Relaxed crystal structures

Gd3Bi2O8 (Cm), relaxed in r2SCAN+rVV10:
{"group": "Cm", "cell": {"a": 13.063, "b": 3.721, "c": 9.577, "beta": 120.56}, "sites": [["Gd", "2a", 0, 0, 0], ["Gd", "2a", 0.1685, 0, 0.7526], ["Gd", "2a", 0.5549, 0, 0.3744], ["Bi", "2a", 0.3818, 0, 0.6192], ["Bi", "2a", 0.7774, 0, 0.1818], ["O", "2a", 0.1721, 0, 0.5053], ["O", "2a", 0.1977, 0, 0.0174], ["O", "2a", 0.3561, 0, 0.3393], ["O", "2a", 0.3725, 0, 0.8602], ["O", "2a", 0.5814, 0, 0.6368], ["O", "2a", 0.6051, 0, 0.1692], ["O", "2a", 0.9488, 0, 0.1962], ["O", "2a", 0.9758, 0, 0.7415]]}

BiFeO3 (Pnma), relaxed in r2SCAN+rVV10:
{"group": "Pnma", "cell": {"a": 5.633, "b": 7.766, "c": 5.411}, "sites": [["Bi", "4c", 0.0493, 0.25, 0.4912], ["Fe", "4a", 0, 0, 0], ["O", "4c", 0.4729, 0.25, 0.5947], ["O", "8d", 0.1995, 0.5458, 0.6953]]}

Bi2Fe4O9 (Pbam), relaxed in r2SCAN+rVV10:
{"group": "Pbam", "cell": {"a": 7.943, "b": 8.415, "c": 5.985}, "sites": [["Bi", "4g", 0.1754, 0.3263, 0], ["Fe", "4e", 0, 0, 0.2598], ["Fe", "4h", 0.1472, 0.6639, 0.5], ["O", "2d", 0, 0.5, 0.5], ["O", "4g", 0.1517, 0.0693, 0], ["O", "4h", 0.1348, 0.0937, 0.5], ["O", "8i", 0.1301, 0.7943, 0.2414]]}

Bi6VO12 (R-3), relaxed in r2SCAN+rVV10:
{"group": "R-3", "cell": {"a": 10.122, "c": 9.278}, "sites": [["Bi", "18f", 0.0504, 0.248, 0.6626], ["V", "3a", 0, 0, 0], ["O", "18f", 0.0431, 0.1727, 0.8864], ["O", "18f", 0.0412, 0.2062, 0.3877]]}

BiCrO3 (C2/c), relaxed in r2SCAN+rVV10:
{"group": "C2/c", "cell": {"a": 9.44, "b": 5.462, "c": 9.58, "beta": 108.63}, "sites": [["Bi", "8f", 0.1324, 0.2151, 0.63], ["Cr", "4c", 0.25, 0.25, 0], ["Cr", "4e", 0, 0.2389, 0.25], ["O", "8f", 0.0859, 0.1981, 0.0861], ["O", "8f", 0.1449, 0.0237, 0.8421], ["O", "8f", 0.1538, 0.4718, 0.3675]]}

BiCoO3 (Pnma), relaxed in r2SCAN+rVV10:
{"group": "Pnma", "cell": {"a": 5.403, "b": 7.537, "c": 5.299}, "sites": [["Bi", "4c", 0.0491, 0.25, 0.4925], ["Co", "4a", 0, 0, 0], ["O", "4c", 0.4801, 0.25, 0.578], ["O", "8d", 0.2082, 0.5386, 0.7058]]}

Bi5Fe2O12 (C2/m), relaxed in r2SCAN+rVV10:
{"group": "C2/m", "cell": {"a": 12.386, "b": 6.089, "c": 7.093, "beta": 106.29}, "sites": [["Bi", "2a", 0, 0, 0], ["Bi", "4i", 0.3136, 0, 0.6629], ["Bi", "4i", 0.3194, 0, 0.148], ["Fe", "4h", 0, 0.2352, 0.5], ["O", "4i", 0.0007, 0, 0.3095], ["O", "4i", 0.4995, 0, 0.6847], ["O", "8j", 0.1316, 0.2378, 0.0621], ["O", "8j", 0.1577, 0.2665, 0.5792]]}

Bi2VO5 (Ama2), relaxed in r2SCAN+rVV10:
{"group": "Ama2", "cell": {"a": 5.384, "b": 14.983, "c": 16.278}, "sites": [["Bi", "4b", 0.25, 0.0772, 0], ["Bi", "4b", 0.25, 0.0808, 0.3234], ["Bi", "4b", 0.25, 0.1023, 0.6648], ["Bi", "4b", 0.25, 0.4108, 0.665], ["Bi", "4b", 0.25, 0.4125, 0.3247], ["Bi", "4b", 0.25, 0.4166, 0.997], ["V", "4b", 0.25, 0.2499, 0.4994], ["V", "4b", 0.25, 0.2515, 0.8402], ["V", "4b", 0.25, 0.2629, 0.162], ["O", "4a", 0, 0, 0.0822], ["O", "4a", 0, 0, 0.2404], ["O", "4a", 0, 0, 0.4031], ["O", "4a", 0, 0, 0.5696], ["O", "4a", 0, 0, 0.7531], ["O", "4a", 0, 0, 0.9199], ["O", "4b", 0.25, 0.1516, 0.164], ["O", "4b", 0.25, 0.3578, 0.5153], ["O", "4b", 0.25, 0.358, 0.7997], ["O", "8c", 0.0024, 0.2454, 0.4105], ["O", "8c", 0.0025, 0.2001, 0.5771], ["O", "8c", 0.0066, 0.3037, 0.2423]]}
